Relaxed surfaces of Sc3Sb2Te (Immm)

Miller indices refer to the conventional cell with roughly a = 4.2 Å, b = 5.9 Å, c = 12.5 Å. A slab's termination, or an adsorbate's site, needn't be the most stable one. Unless it was free, the lattice is the bulk crystal's, which may come from another functional.

A (010) slab (6 Sb, 9 Sc and 3 Te atoms), relaxed in RPBE:
18
Lattice="4.209 0 0 0 12.639 0 0 0 20.8438" pbc="T T F"
Sb 2.104 2.086 7.302
Te 2.104 6.319 7.28
Sb 2.104 10.553 7.302
Sc 0 0 7.581
Sc 0 4.102 7.621
Sc 0 8.537 7.621
Te 0 0 10.422
Sc 2.104 2.176 10.422
Sb 0 4.241 10.422
Sc 2.104 6.319 10.422
Sb 0 8.398 10.422
Sc 2.104 10.463 10.422
Sc 0 4.102 13.223
Sc 0 8.537 13.223
Sc 0 0 13.263
Sb 2.104 2.086 13.542
Sb 2.104 10.553 13.542
Te 2.104 6.319 13.563

A (010) slab with H added as an adsorbate (1 H, 12 Sb, 18 Sc and 6 Te atoms), relaxed in RPBE with the first 24 atoms held:
37
Lattice="8.4179 0 0 0 12.639 0 0 0 20.8438" pbc="T T F"
Te 2.104 6.319 6.03
Te 6.313 6.319 6.03
Sb 2.104 2.086 6.052
Sb 6.313 2.086 6.052
Sb 2.104 10.553 6.052
Sb 6.313 10.553 6.052
Sc 0 0 6.331
Sc 4.209 0 6.331
Sc 0 4.102 6.371
Sc 4.209 4.102 6.371
Sc 0 8.537 6.371
Sc 4.209 8.537 6.371
Te 0 0 9.172
Te 4.209 0 9.172
Sc 2.104 2.176 9.172
Sc 6.313 2.176 9.172
Sb 0 4.241 9.172
Sb 4.209 4.241 9.172
Sc 2.104 6.319 9.172
Sc 6.313 6.319 9.172
Sb 0 8.398 9.172
Sb 4.209 8.398 9.172
Sc 2.104 10.463 9.172
Sc 6.313 10.463 9.172
Sc 4.21 0.028 12.014
Sc 0.001 4.126 11.979
Sc 4.211 4.108 11.973
Sc 4.21 8.545 11.984
Sc 0.001 12.637 12.017
Sc 0.002 8.521 12.203
Sb 2.132 10.586 12.25
Sb 6.289 10.585 12.25
Sb 2.096 2.095 12.276
Sb 6.325 2.095 12.276
Te 2.14 6.291 12.256
Te 6.281 6.291 12.256
H 0.001 8.269 14.018

A (010) slab with H added as an adsorbate (1 H, 12 Sb, 18 Sc and 6 Te atoms), relaxed in RPBE with the first 24 atoms held:
37
Lattice="8.4179 0 0 0 12.639 0 0 0 20.8438" pbc="T T F"
Te 2.104 6.319 6.03
Te 6.313 6.319 6.03
Sb 2.104 2.086 6.052
Sb 6.313 2.086 6.052
Sb 2.104 10.553 6.052
Sb 6.313 10.553 6.052
Sc 0 0 6.331
Sc 4.209 0 6.331
Sc 0 4.102 6.371
Sc 4.209 4.102 6.371
Sc 0 8.537 6.371
Sc 4.209 8.537 6.371
Te 0 0 9.172
Te 4.209 0 9.172
Sc 2.104 2.176 9.172
Sc 6.313 2.176 9.172
Sb 0 4.241 9.172
Sb 4.209 4.241 9.172
Sc 2.104 6.319 9.172
Sc 6.313 6.319 9.172
Sb 0 8.398 9.172
Sb 4.209 8.398 9.172
Sc 2.104 10.463 9.172
Sc 6.313 10.463 9.172
H 2.104 11.768 10.91
Sc 4.286 3.911 11.973
Sc 8.341 3.911 11.973
Sc 4.243 8.388 12.017
Sc 8.384 8.388 12.017
Sc 0.332 12.288 11.951
Sc 3.877 12.288 11.951
Sb 6.313 1.818 12.211
Te 2.104 6.14 12.245
Sb 6.313 10.472 12.229
Sb 2.104 1.991 12.282
Te 6.313 6.193 12.314
Sb 2.104 10.113 12.932

A (010) slab with OH added as an adsorbate (1 H, 1 O, 12 Sb, 18 Sc and 6 Te atoms), relaxed in RPBE with the first 24 atoms held:
38
Lattice="8.4179 0 0 0 12.639 0 0 0 20.8438" pbc="T T F"
Te 2.104 6.319 6.03
Te 6.313 6.319 6.03
Sb 2.104 2.086 6.052
Sb 6.313 2.086 6.052
Sb 2.104 10.553 6.052
Sb 6.313 10.553 6.052
Sc 0 0 6.331
Sc 4.209 0 6.331
Sc 0 4.102 6.371
Sc 4.209 4.102 6.371
Sc 0 8.537 6.371
Sc 4.209 8.537 6.371
Te 0 0 9.172
Te 4.209 0 9.172
Sc 2.104 2.176 9.172
Sc 6.313 2.176 9.172
Sb 0 4.241 9.172
Sb 4.209 4.241 9.172
Sc 2.104 6.319 9.172
Sc 6.313 6.319 9.172
Sb 0 8.398 9.172
Sb 4.209 8.398 9.172
Sc 2.104 10.463 9.172
Sc 6.313 10.463 9.172
Sc 0.001 4.079 11.975
Sc 4.21 8.518 11.974
Sc 0.001 8.554 11.971
Sc 0.001 12.606 12.011
Sc 4.21 12.631 12.007
Sb 2.077 2.045 12.231
Sb 6.342 2.045 12.23
Te 2.06 6.354 12.242
Te 6.359 6.355 12.242
Sb 2.117 10.546 12.285
Sb 6.302 10.546 12.285
Sc 4.21 4.12 12.495
O 4.214 4.207 14.358
H 4.215 3.841 15.249

A (010) slab (12 Sb, 18 Sc and 6 Te atoms), relaxed in RPBE with the first 24 atoms held:
36
Lattice="8.4179 0 0 0 12.639 0 0 0 20.8438" pbc="T T F"
Te 2.104 6.319 6.03
Te 6.313 6.319 6.03
Sb 2.104 2.086 6.052
Sb 6.313 2.086 6.052
Sb 2.104 10.553 6.052
Sb 6.313 10.553 6.052
Sc 0 0 6.331
Sc 4.209 0 6.331
Sc 0 4.102 6.371
Sc 4.209 4.102 6.371
Sc 0 8.537 6.371
Sc 4.209 8.537 6.371
Te 0 0 9.172
Te 4.209 0 9.172
Sc 2.104 2.176 9.172
Sc 6.313 2.176 9.172
Sb 0 4.241 9.172
Sb 4.209 4.241 9.172
Sc 2.104 6.319 9.172
Sc 6.313 6.319 9.172
Sb 0 8.398 9.172
Sb 4.209 8.398 9.172
Sc 2.104 10.463 9.172
Sc 6.313 10.463 9.172
Sc 0.001 0.002 12.01
Sc 4.21 0.001 12.01
Sc 0.001 4.096 11.974
Sc 4.21 4.098 11.975
Sc 0.001 8.545 11.974
Sc 4.21 8.544 11.974
Sb 2.106 2.087 12.289
Sb 6.314 2.086 12.288
Te 2.105 6.32 12.306
Te 6.315 6.321 12.306
Sb 2.105 10.555 12.288
Sb 6.314 10.555 12.288

A (103) slab with H added as an adsorbate (1 H, 6 Sb, 9 Sc and 3 Te atoms), relaxed in RPBE with the first 12 atoms held:
19
Lattice="5.9438 0 0 -2.9719 8.9328 0 0 0 20.9846" pbc="T T F"
Sb 2.972 3.011 6.116
Te 0 5.948 6.149
Sb 2.972 8.912 6.082
Sc 2.972 0.082 6.417
Sc 0 2.892 6.408
Sc 2.972 5.963 6.457
Sb 2.972 0.026 9.228
Te 0 2.983 9.242
Sc 2.972 2.983 9.242
Sc 2.972 8.882 9.187
Sb 2.972 5.941 9.257
Sc 0 6.017 9.297
Sc 2.972 0.032 12.044
Sc 2.972 5.888 12.083
Sb 2.972 2.965 12.278
Te 2.972 8.912 12.274
Sc 0 3.051 12.399
Sb 0 6.032 12.352
H 0 2.842 14.203

A (103) slab with H added as an adsorbate (1 H, 6 Sb, 9 Sc and 3 Te atoms), relaxed in RPBE with the first 12 atoms held:
19
Lattice="5.9438 0 0 -2.9719 8.9328 0 0 0 20.9846" pbc="T T F"
Sb 2.972 3.011 6.116
Te 0 5.948 6.149
Sb 2.972 8.912 6.082
Sc 2.972 0.082 6.417
Sc 0 2.892 6.408
Sc 2.972 5.963 6.457
Sb 2.972 0.026 9.228
Te 0 2.983 9.242
Sc 2.972 2.983 9.242
Sc 2.972 8.882 9.187
Sb 2.972 5.941 9.257
Sc 0 6.017 9.297
Sc 2.975 0.001 12.016
Sc 2.617 5.732 12.148
Sb 3.307 2.85 12.203
Sc 0.369 3.213 12.173
Sb -0.338 6.086 12.24
Te 0.005 0.021 12.273
H 1.486 4.468 13.234

A (103) slab with OH added as an adsorbate (1 H, 1 O, 6 Sb, 9 Sc and 3 Te atoms), relaxed in RPBE with the first 12 atoms held:
20
Lattice="5.9438 0 0 -2.9719 8.9328 0 0 0 20.9846" pbc="T T F"
Sb 2.972 3.011 6.116
Te 0 5.948 6.149
Sb 2.972 8.912 6.082
Sc 2.972 0.082 6.417
Sc 0 2.892 6.408
Sc 2.972 5.963 6.457
Sb 2.972 0.026 9.228
Te 0 2.983 9.242
Sc 2.972 2.983 9.242
Sc 2.972 8.882 9.187
Sb 2.972 5.941 9.257
Sc 0 6.017 9.297
Sc 2.964 0.013 12.036
Sc 2.965 5.879 12.077
Sb 2.962 2.954 12.267
Te 2.964 8.917 12.272
Sb -0.007 6.013 12.359
Sc -0.017 3.049 12.873
O -0.051 2.946 14.73
H -0.556 3.069 15.542

A (103) slab (6 Sb, 9 Sc and 3 Te atoms), relaxed in RPBE with the first 12 atoms held:
18
Lattice="5.9438 0 0 -2.9719 8.9328 0 0 0 20.9846" pbc="T T F"
Sb 2.972 3.011 6.116
Te 0 5.948 6.149
Sb 2.972 8.912 6.082
Sc 2.972 0.082 6.417
Sc 0 2.892 6.408
Sc 2.972 5.963 6.457
Sb 2.972 0.026 9.228
Te 0 2.983 9.242
Sc 2.972 2.983 9.242
Sc 2.972 8.882 9.187
Sb 2.972 5.941 9.257
Sc 0 6.017 9.297
Sc 2.975 0.005 12.029
Sc 0.001 3.075 12.074
Sc 2.974 5.887 12.068
Te 0.003 0.02 12.328
Sb 2.973 2.957 12.366
Sb 0.002 5.988 12.401

A (010) slab with N added as an adsorbate (1 N, 12 Sb, 18 Sc and 6 Te atoms), relaxed in RPBE with the first 24 atoms held:
37
Lattice="8.4179 0 0 0 12.639 0 0 0 20.8438" pbc="T T F"
Te 2.104 6.319 6.03
Te 6.313 6.319 6.03
Sb 2.104 2.086 6.052
Sb 6.313 2.086 6.052
Sb 2.104 10.553 6.052
Sb 6.313 10.553 6.052
Sc 0 0 6.331
Sc 4.209 0 6.331
Sc 0 4.102 6.371
Sc 4.209 4.102 6.371
Sc 0 8.537 6.371
Sc 4.209 8.537 6.371
Te 0 0 9.172
Te 4.209 0 9.172
Sc 2.104 2.176 9.172
Sc 6.313 2.176 9.172
Sb 0 4.241 9.172
Sb 4.209 4.241 9.172
Sc 2.104 6.319 9.172
Sc 6.313 6.319 9.172
Sb 0 8.398 9.172
Sb 4.209 8.398 9.172
Sc 2.104 10.463 9.172
Sc 6.313 10.463 9.172
Sc 4.419 0.064 12.003
Sc 8.208 0.064 12.003
Sc 4.219 4.074 11.964
Sc 8.408 4.074 11.964
Sc 0.329 8.564 12.111
Sc 3.88 8.564 12.111
Sb 2.104 2.029 12.214
Te 2.104 6.051 12.234
Te 6.313 6.328 12.254
Sb 6.313 10.456 12.277
Sb 2.104 11.008 12.26
Sb 6.313 2.162 12.377
N 2.104 8.987 12.925

A (010) slab with N added as an adsorbate (1 N, 12 Sb, 18 Sc and 6 Te atoms), relaxed in RPBE with the first 24 atoms held:
37
Lattice="8.4179 0 0 0 12.639 0 0 0 20.8438" pbc="T T F"
Te 2.104 6.319 6.03
Te 6.313 6.319 6.03
Sb 2.104 2.086 6.052
Sb 6.313 2.086 6.052
Sb 2.104 10.553 6.052
Sb 6.313 10.553 6.052
Sc 0 0 6.331
Sc 4.209 0 6.331
Sc 0 4.102 6.371
Sc 4.209 4.102 6.371
Sc 0 8.537 6.371
Sc 4.209 8.537 6.371
Te 0 0 9.172
Te 4.209 0 9.172
Sc 2.104 2.176 9.172
Sc 6.313 2.176 9.172
Sb 0 4.241 9.172
Sb 4.209 4.241 9.172
Sc 2.104 6.319 9.172
Sc 6.313 6.319 9.172
Sb 0 8.398 9.172
Sb 4.209 8.398 9.172
Sc 2.104 10.463 9.172
Sc 6.313 10.463 9.172
Sc 4.209 0.221 12.003
Sc 0 4.119 11.974
Sc 4.209 4.092 11.982
Sc 4.209 8.263 11.972
Sc 0 8.785 12.074
Sc 0 12.408 12.108
Sb 2.418 10.548 12.245
Sb 6 10.548 12.245
Sb 2.054 2.114 12.289
Sb 6.364 2.114 12.289
Te 2.066 6.283 12.323
Te 6.352 6.283 12.323
N 0 10.576 12.888

A (103) slab with N added as an adsorbate (1 N, 6 Sb, 9 Sc and 3 Te atoms), relaxed in RPBE with the first 12 atoms held:
19
Lattice="5.9438 0 0 -2.9719 8.9328 0 0 0 20.9846" pbc="T T F"
Sb 2.972 3.011 6.116
Te 0 5.948 6.149
Sb 2.972 8.912 6.082
Sc 2.972 0.082 6.417
Sc 0 2.892 6.408
Sc 2.972 5.963 6.457
Sb 2.972 0.026 9.228
Te 0 2.983 9.242
Sc 2.972 2.983 9.242
Sc 2.972 8.882 9.187
Sb 2.972 5.941 9.257
Sc 0 6.017 9.297
Sc 2.674 0.033 12.146
Sc 2.817 5.966 12.068
Sc 0.627 2.791 12.246
Te 2.67 8.828 12.243
Sb 3.572 3.171 12.343
Sb -0.088 5.861 12.338
N 2.123 1.732 13.011

A (103) slab with N added as an adsorbate (1 N, 6 Sb, 9 Sc and 3 Te atoms), relaxed in RPBE with the first 12 atoms held:
19
Lattice="5.9438 0 0 -2.9719 8.9328 0 0 0 20.9846" pbc="T T F"
Sb 2.972 3.011 6.116
Te 0 5.948 6.149
Sb 2.972 8.912 6.082
Sc 2.972 0.082 6.417
Sc 0 2.892 6.408
Sc 2.972 5.963 6.457
Sb 2.972 0.026 9.228
Te 0 2.983 9.242
Sc 2.972 2.983 9.242
Sc 2.972 8.882 9.187
Sb 2.972 5.941 9.257
Sc 0 6.017 9.297
Sc -0.22 3.147 12.074
Sc 0.5 8.705 12.125
Sc 2.533 5.898 12.167
Sb 2.813 2.85 12.311
Sb -0.421 5.925 12.318
Te 0.557 0.369 12.445
N 2.1 7.751 12.798

A (010) slab (10 Sb, 15 Sc and 5 Te atoms), relaxed in r2SCAN+rVV10:
30
Lattice="4.1443 0 0 0 12.4446 0 0 0 26.6082" pbc="T T F"
Sb 2.072 2.057 7.313
Te 2.072 6.222 7.273
Sb 2.072 10.388 7.313
Sc 0 0 7.584
Sc 0 4.045 7.641
Sc 0 8.4 7.641
Sc 2.072 6.222 10.325
Te 0 0 10.402
Sc 2.072 2.146 10.359
Sb 0 4.173 10.425
Sb 0 8.272 10.425
Sc 2.072 10.299 10.359
Sc 0 0 13.304
Sb 2.072 2.054 13.304
Sc 0 4.07 13.304
Te 2.072 6.222 13.304
Sc 0 8.374 13.304
Sb 2.072 10.39 13.304
Te 0 0 16.207
Sc 2.072 2.146 16.249
Sb 0 4.173 16.184
Sb 0 8.272 16.184
Sc 2.072 10.299 16.249
Sc 2.072 6.222 16.283
Sc 0 0 19.025
Sc 0 4.045 18.967
Sc 0 8.4 18.967
Sb 2.072 2.057 19.295
Te 2.072 6.222 19.335
Sb 2.072 10.388 19.295

A (001) slab (12 Sb, 18 Sc and 6 Te atoms), relaxed in r2SCAN+rVV10:
36
Lattice="5.8541 0 0 0 8.2885 0 0 0 33.5669" pbc="T T F"
Te 2.927 8.286 7.354
Sc 0 8.286 7.872
Sb 0 2.217 9.45
Sb 0 6.074 9.46
Sc 2.927 1.874 9.666
Sc 2.927 6.413 9.665
Sc 0 0.007 11.486
Sb 2.927 4.145 11.517
Sc 0 4.138 11.561
Sb 2.927 8.286 11.744
Te 0 2.057 13.683
Sc 2.927 2.144 13.665
Sc 2.927 6.144 13.672
Te 0 6.232 13.666
Sb 2.927 0.005 15.699
Sb 2.927 4.139 15.758
Sc 0 4.166 15.807
Sc 0 8.266 15.836
Sc 2.927 6.238 17.731
Sc 2.927 2.05 17.759
Sb 0 2.078 17.809
Sb 0 6.211 17.868
Sc 0 0.073 19.895
Sc 0 4.072 19.902
Te 2.927 4.16 19.884
Te 2.927 8.273 19.901
Sb 0 6.219 21.823
Sc 2.927 2.078 22.006
Sb 0 2.072 22.05
Sc 2.927 6.209 22.08
Sc 0 4.343 23.901
Sc 0 8.092 23.902
Sb 2.927 0.143 24.107
Sb 2.927 4 24.117
Sc 2.927 6.219 25.695
Te 0 6.219 26.213

A (105) slab (20 Sb, 30 Sc and 10 Te atoms), relaxed in r2SCAN+rVV10:
60
Lattice="5.8541 0 0 0 24.171 0 0 0 25.5685" pbc="T T F"
Te 2.927 0.156 7.291
Sc 0 0.394 7.747
Sb 2.927 15.072 7.873
Sb 0 3.104 8.031
Sc 0 15.262 8.325
Sc 2.927 2.918 8.442
Sb 0 17.991 8.737
Sb 2.927 5.769 8.815
Sc 2.927 17.718 9.048
Sc 0 5.677 9.205
Te 0 8.55 9.518
Te 2.927 20.641 9.481
Sc 2.927 8.463 9.795
Sc 0 20.581 9.885
Sb 2.927 11.331 10.07
Sc 2.927 23.544 10.19
Sb 0 23.452 10.302
Sc 0 11.326 10.382
Sc 2.927 14.156 10.646
Sc 0 2.164 10.89
Sb 0 14.199 10.944
Sb 2.927 2.146 11.141
Sc 0 17.085 11.622
Sc 2.927 4.985 11.73
Te 2.927 17.025 11.791
Te 0 4.958 11.958
Sc 2.927 19.945 12.437
Sb 2.927 7.8 12.487
Sc 0 7.852 12.535
Sb 0 19.859 12.568
Sc 2.927 10.64 13.034
Sb 2.927 22.804 13
Sb 0 10.693 13.082
Sc 0 22.719 13.132
Te 2.927 13.535 13.61
Te 0 1.468 13.777
Sc 0 13.508 13.838
Sc 2.927 1.408 13.946
Sb 0 16.347 14.428
Sb 2.927 4.294 14.624
Sc 2.927 16.329 14.678
Sc 0 4.337 14.923
Sc 2.927 7.167 15.187
Sb 2.927 19.211 15.266
Sc 0 19.12 15.378
Sb 0 7.162 15.498
Sc 2.927 22.083 15.683
Sc 0 10.03 15.773
Te 2.927 9.943 16.05
Te 0 22.023 16.088
Sc 2.927 12.815 16.363
Sc 0 0.775 16.52
Sb 2.927 0.502 16.832
Sb 0 12.724 16.753
Sc 0 15.575 17.126
Sc 2.927 3.231 17.243
Sb 2.927 15.388 17.538
Sb 0 3.42 17.696
Sc 2.927 18.098 17.822
Te 0 18.336 18.278

A (105) slab (10 Sb, 15 Sc and 5 Te atoms), relaxed in r2SCAN+rVV10 with the first 10 atoms held:
30
Lattice="5.8541 0 0 -2.927 12.0855 0 0 0 24.8776" pbc="T T F"
Sc 0 2.093 10.935
Sb 2.927 2.148 11.026
Te 0 4.98 11.717
Sc 2.927 4.98 11.717
Sb 2.927 7.812 12.408
Sc 0 7.867 12.499
Sc 2.927 10.626 13.069
Sb 0 10.681 13.16
Te 0 1.427 13.851
Sc 2.927 1.427 13.851
Te 2.927 0.083 7.314
Sc 0 0.345 7.736
Sb 0 3.053 8.014
Sc 2.927 2.882 8.337
Sb 2.927 5.745 8.726
Sc 0 5.706 9.01
Te 0 8.566 9.495
Sc 2.927 8.408 9.719
Sb 2.927 11.31 10.277
Sc 0 11.422 10.277
Sb 2.927 4.291 14.561
Sc 0 4.308 14.779
Sc 2.927 7.173 15.11
Sb 0 7.098 15.425
Sc 0 9.908 15.812
Te 2.927 9.919 16.113
Sc 0 0.762 16.58
Sb 2.927 0.509 16.805
Sc 2.927 3.239 17.185
Sb 0 3.463 17.6

A (107) slab (14 Sb, 21 Sc and 7 Te atoms), relaxed in r2SCAN+rVV10:
42
Lattice="5.8541 0 0 -2.927 15.7832 0 0 0 25.8356" pbc="T T F"
Sb 0 2.841 7.315
Sc 2.927 2.994 7.739
Te 0 12.035 7.825
Sc 2.927 12.216 8.309
Sb 2.927 5.646 8.482
Sc 0 5.334 8.766
Sb 2.927 14.857 8.926
Sc 0 14.603 9.295
Te 0 8.172 9.553
Sc 2.927 8.061 9.946
Sc 0 1.7 10.041
Sb 2.927 1.609 10.193
Sc 0 10.941 10.63
Sb 2.927 10.848 10.73
Sc 2.927 4.361 11.234
Te 0 4.341 11.424
Sc 2.927 13.633 11.669
Sb 0 13.593 11.906
Sc 0 7.139 12.401
Sb 2.927 6.998 12.511
Te 0 0.549 12.918
Sc 2.927 0.549 12.918
Sb 0 9.882 13.325
Sc 2.927 9.742 13.434
Sb 2.927 3.287 13.93
Sc 0 3.248 14.167
Te 2.927 12.539 14.412
Sc 0 12.52 14.602
Sb 0 6.033 15.106
Sc 2.927 5.939 15.205
Sb 0 15.271 15.643
Sc 2.927 15.181 15.795
Sc 0 8.82 15.89
Te 2.927 8.709 16.283
Sc 2.927 2.278 16.54
Sb 0 2.024 16.91
Sc 2.927 11.546 17.069
Sb 0 11.235 17.354
Sc 0 4.665 17.527
Te 2.927 4.846 18.011
Sc 0 13.887 18.097
Sb 2.927 14.039 18.521
